Relaxed structures: Fdd2 Y3Ge5(011) on Pm-3m PrMg(100)

1 cell of Y3Ge5(011) on 4 of PrMg(100), with [100] along [011]; the film is strained by +0.2% and −3.8% in the plane and +1.2% along its normal. The learned potential PET-MAD placed the film on the substrate, for up to three pairs of terminations. DFT then relaxed up to 6 Å on each side of the interface, with the rest of the substrate held and the rest of the film rigid, and the same atoms of each slab alone.

The interface (30 Ge, 12 Mg, 12 Pr and 18 Y atoms), relaxed in r2SCAN+rVV10:
72
Lattice="3.9095 3.9095 0 -7.8189 7.8189 0 0 0 40.32" pbc="T T F"
Mg -1.953 5.856 6.731
Mg 1.957 5.856 6.731
Mg -5.862 9.766 6.731
Mg -1.953 9.766 6.731
Pr 0 3.906 8.765
Pr -3.909 7.815 8.765
Pr 0 7.815 8.765
Pr -3.909 11.725 8.765
Mg -1.954 5.86 10.784
Mg 1.955 5.86 10.784
Mg -5.864 9.769 10.784
Mg -1.954 9.769 10.784
Pr 0.061 3.927 12.655
Pr -3.928 7.754 12.657
Pr 0.046 0.074 12.838
Pr -0.077 7.769 12.84
Mg -1.843 2.133 14.678
Mg -1.985 5.666 14.713
Mg -2.135 9.662 14.679
Mg -5.669 9.8 14.708
Pr 0.255 4.021 16.472
Pr -4.024 7.567 16.476
Pr 0.202 0.387 17.294
Pr -0.385 7.617 17.293
Ge -1.732 2.528 18.303
Ge -2.523 9.554 18.302
Ge -1.841 5.181 18.441
Ge -5.18 9.663 18.448
Y 0.853 4.084 19.655
Y -4.077 6.969 19.657
Ge -0.36 1.534 20.255
Ge -1.528 8.184 20.254
Y -2.616 3.678 21.107
Y -3.673 10.44 21.107
Ge -0.304 5.291 22.068
Ge -5.284 8.127 22.07
Ge 2.128 4.641 22.262
Ge -4.637 5.697 22.262
Y 0.542 2.346 23.018
Y -2.342 7.284 23.017
Ge -2.001 4.444 23.943
Ge -4.436 9.833 23.949
Y 0.942 5.77 24.836
Y -5.757 6.878 24.841
Ge -0.284 0.749 25.315
Ge -0.773 8.089 25.342
Ge -0.459 3.337 25.646
Ge -3.336 8.274 25.65
Y 2.266 2.488 26.651
Y -2.481 5.548 26.65
Ge -0.129 7.026 27.56
Ge -7.031 7.961 27.55
Ge 0.331 4.56 27.731
Ge -4.556 7.492 27.739
Y -1.254 2.241 28.399
Y -2.235 9.073 28.397
Ge 2.865 3.412 29.382
Ge -3.405 4.96 29.386
Y -0.796 5.809 30.237
Y -5.809 8.622 30.236
Ge 0.244 3.057 30.877
Ge -3.056 7.571 30.862
Ge -2.319 3.276 31.021
Ge -3.275 10.141 31.014
Y 2.481 4.478 32.111
Y -4.478 5.34 32.108
Ge 0.957 2.095 33.185
Ge 0.417 6.576 33.246
Ge -2.092 6.862 33.171
Ge -6.573 7.402 33.236
Y -1.067 4.119 33.508
Y -4.114 8.889 33.501

The strained slab of Fdd2 Y3Ge5(011) alone (30 Ge and 18 Y atoms), relaxed in r2SCAN+rVV10:
48
Lattice="3.9095 3.9095 0 -7.8189 7.8189 0 0 0 28.8" pbc="T T F"
Ge -1.66 2.609 6.821
Ge -2.611 9.488 6.822
Y 0.728 4.11 7.867
Y -4.107 7.096 7.867
Ge -1.381 5.982 8.538
Ge -5.977 9.203 8.544
Ge -0.597 1.423 8.583
Ge -1.417 8.421 8.578
Y -2.684 3.579 9.639
Y -3.573 10.508 9.642
Ge -0.256 5.093 10.598
Ge -5.086 8.08 10.602
Ge 2.206 4.657 10.771
Ge -4.652 5.617 10.767
Y 0.612 2.323 11.453
Y -2.318 7.212 11.451
Ge -1.992 4.436 12.419
Ge -4.428 9.825 12.425
Y 0.95 5.762 13.312
Y -5.749 6.87 13.318
Ge -0.276 0.741 13.792
Ge -0.765 8.081 13.818
Ge -0.451 3.329 14.123
Ge -3.328 8.266 14.126
Y 2.274 2.48 15.127
Y -2.473 5.54 15.127
Ge -0.12 7.018 16.036
Ge -7.023 7.953 16.027
Ge 0.339 4.552 16.207
Ge -4.548 7.484 16.215
Y -1.246 2.234 16.875
Y -2.227 9.065 16.873
Ge 2.873 3.404 17.858
Ge -3.397 4.952 17.863
Y -0.788 5.801 18.713
Y -5.801 8.614 18.712
Ge -3.048 7.563 19.338
Ge 0.252 3.049 19.354
Ge -2.311 3.268 19.497
Ge -3.267 10.133 19.491
Y 2.489 4.47 20.587
Y -4.47 5.332 20.584
Ge -2.084 6.854 21.647
Ge 0.965 2.087 21.662
Ge 0.425 6.568 21.722
Ge -6.565 7.395 21.712
Y -1.059 4.111 21.985
Y -4.106 8.881 21.977

The interface (30 Ge, 12 Mg, 12 Pr and 18 Y atoms), relaxed in r2SCAN+rVV10:
72
Lattice="3.9095 3.9095 0 -7.8189 7.8189 0 0 0 40.32" pbc="T T F"
Pr -0.004 3.908 7.223
Pr 3.906 3.908 7.223
Pr -3.913 7.817 7.223
Pr -0.004 7.817 7.223
Mg 1.954 1.954 9.105
Mg -1.956 5.864 9.105
Mg 1.954 5.864 9.105
Mg -1.956 9.773 9.105
Pr -0.004 3.911 11.109
Pr 3.905 3.911 11.109
Pr -3.913 7.82 11.109
Pr -0.004 7.82 11.109
Mg 1.825 1.987 13.037
Mg -1.99 5.992 13.036
Mg -1.846 1.925 13.087
Mg -1.929 9.663 13.086
Pr -0.067 4.075 14.893
Pr -4.077 7.883 14.893
Pr -3.691 3.906 15.117
Pr -3.907 11.506 15.121
Mg -1.659 1.815 16.505
Mg -1.817 9.474 16.506
Mg 1.209 2.334 17.487
Mg -2.336 6.608 17.488
Ge -1.341 4.139 17.821
Ge -4.14 9.159 17.821
Ge 3.416 4.1 18.318
Ge -4.1 4.4 18.317
Y 0.866 5.642 19.203
Y -5.645 6.952 19.202
Ge -0.371 2.814 19.846
Ge -2.815 8.189 19.847
Y -2.487 5.248 20.723
Y -5.25 10.305 20.722
Ge -0.156 6.834 21.712
Ge -6.835 7.975 21.71
Ge 0.446 4.411 21.853
Ge -4.411 7.369 21.852
Y -1.148 2.099 22.641
Y -2.098 8.964 22.642
Ge 3.139 3.208 23.57
Ge -3.206 4.687 23.577
Y -0.617 5.642 24.469
Y -5.647 8.443 24.463
Ge -2.963 7.331 24.943
Ge 0.457 2.943 24.969
Ge -2.105 3.128 25.277
Ge -3.138 9.92 25.274
Y 2.659 4.311 26.278
Y -4.322 5.161 26.278
Ge 1.102 1.88 27.187
Ge -1.891 6.724 27.178
Ge 0.584 6.256 27.366
Ge -6.257 7.232 27.358
Y -1.004 3.927 28.024
Y -3.933 8.824 28.026
Ge 1.735 3.724 29.014
Ge -3.724 6.085 29.009
Y 0.434 0.663 29.864
Y -0.669 7.386 29.863
Ge -1.825 2.425 30.489
Ge -2.435 9.639 30.505
Ge -2.045 4.995 30.642
Ge -4.998 9.858 30.648
Y 0.662 4.104 31.735
Y -4.107 7.151 31.738
Ge -0.862 1.716 32.798
Ge -1.722 8.677 32.813
Ge -1.433 6.166 32.863
Ge -6.171 9.249 32.874
Y -2.883 3.743 33.128
Y -3.746 10.701 33.136

The interface (30 Ge, 12 Mg, 12 Pr and 18 Y atoms), relaxed in r2SCAN+rVV10:
72
Lattice="3.9095 3.9095 0 -7.8189 7.8189 0 0 0 40.96" pbc="T T F"
Mg -1.953 5.856 6.649
Mg 1.957 5.856 6.649
Mg -5.862 9.766 6.649
Mg -1.953 9.766 6.649
Pr 0 3.906 8.683
Pr -3.909 7.815 8.683
Pr 0 7.815 8.683
Pr -3.909 11.725 8.683
Mg -1.954 5.86 10.703
Mg 1.955 5.86 10.703
Mg -5.864 9.769 10.703
Mg -1.954 9.769 10.703
Pr -3.841 7.804 12.54
Pr -0.005 3.886 12.591
Pr -3.909 3.939 12.747
Pr 3.817 3.909 12.699
Mg -5.852 6.018 14.45
Mg -5.878 9.613 14.456
Mg -1.805 5.727 14.718
Mg 1.828 5.971 14.736
Pr -3.763 7.892 16.125
Pr 0.228 3.623 16.423
Pr -4.063 11.562 16.721
Pr -4.208 4.316 17.03
Ge 1.683 6.034 17.8
Ge -2.789 6.882 18.911
Y -5.541 7.955 18.967
Y -0.833 4.848 19.078
Ge -3.112 9.44 19.066
Ge 0.053 2.058 19.173
Y 2.523 3.603 20.477
Y -4.309 4.541 20.615
Ge 1.044 1.128 21.474
Ge 0.587 5.658 21.548
Ge -1.857 6.036 21.501
Ge -6.295 6.511 21.524
Y -3.923 8.14 22.31
Y -0.998 3.238 22.359
Ge 1.767 2.928 23.297
Ge -3.614 5.375 23.337
Y -0.686 6.682 24.193
Y -7.385 7.79 24.199
Ge 1.998 5.57 24.673
Ge -2.401 9.001 24.699
Ge -2.087 4.25 25.004
Ge -4.964 9.186 25.007
Y 0.639 3.4 26.008
Y -4.109 6.46 26.008
Ge -0.84 1.054 26.907
Ge -1.756 7.938 26.917
Ge -1.297 5.472 27.088
Ge -6.183 8.404 27.096
Y -2.881 3.154 27.756
Y -3.862 9.985 27.754
Ge 1.335 4.303 28.732
Ge -5.01 5.782 28.738
Y 0.356 1.687 29.595
Y -2.394 6.751 29.599
Ge -1.337 4.025 30.116
Ge -4.736 8.442 30.105
Ge 2.858 3.168 30.413
Ge -3.875 4.25 30.419
Y 0.803 5.404 31.441
Y -6.115 6.307 31.443
Ge -3.592 7.85 32.348
Ge -0.746 2.885 32.364
Ge -0.416 0.421 32.517
Ge -1.13 7.524 32.525
Y -2.584 5.088 33.124
Y -5.795 9.69 33.114
Ge 0.167 4.027 34.232
Ge -4.733 6.956 34.227

The strained slab of Fdd2 Y3Ge5(011) alone (30 Ge and 18 Y atoms), relaxed in r2SCAN+rVV10:
48
Lattice="3.9095 3.9095 0 -7.8189 7.8189 0 0 0 28.8" pbc="T T F"
Y -0.768 4.885 6.783
Y -5.583 7.889 6.784
Ge 0.164 2.096 7.045
Ge -2.794 6.957 7.041
Ge -2.313 2.451 7.142
Ge -3.151 9.434 7.142
Y 2.562 3.58 8.288
Y -4.278 4.557 8.286
Ge 1.026 1.149 9.267
Ge -1.848 6.095 9.264
Ge 0.609 5.554 9.42
Ge -6.251 6.51 9.419
Y -1.021 3.237 10.07
Y -3.935 8.142 10.069
Ge 1.764 2.88 11.06
Ge -3.579 5.359 11.055
Y -0.676 6.684 11.947
Y -7.375 7.792 11.952
Ge 2.008 5.572 12.427
Ge -2.391 9.003 12.453
Ge -2.077 4.252 12.757
Ge -4.953 9.188 12.761
Y 0.649 3.402 13.762
Y -4.098 6.462 13.761
Ge -0.83 1.056 14.661
Ge -1.746 7.94 14.671
Ge -1.287 5.474 14.842
Ge -6.173 8.406 14.85
Y -2.871 3.156 15.51
Y -3.852 9.987 15.508
Ge 1.345 4.305 16.486
Ge -5 5.784 16.492
Y 0.366 1.689 17.349
Y -2.383 6.753 17.352
Ge -1.327 4.027 17.869
Ge -4.726 8.444 17.858
Ge 2.869 3.17 18.167
Ge -3.865 4.252 18.172
Y 0.813 5.406 19.194
Y -6.105 6.309 19.197
Ge -0.735 2.887 20.117
Ge -3.582 7.852 20.102
Ge -0.406 0.423 20.271
Ge -1.12 7.526 20.279
Y -2.574 5.09 20.878
Y -5.785 9.692 20.868
Ge 0.177 4.029 21.986
Ge -4.723 6.958 21.981
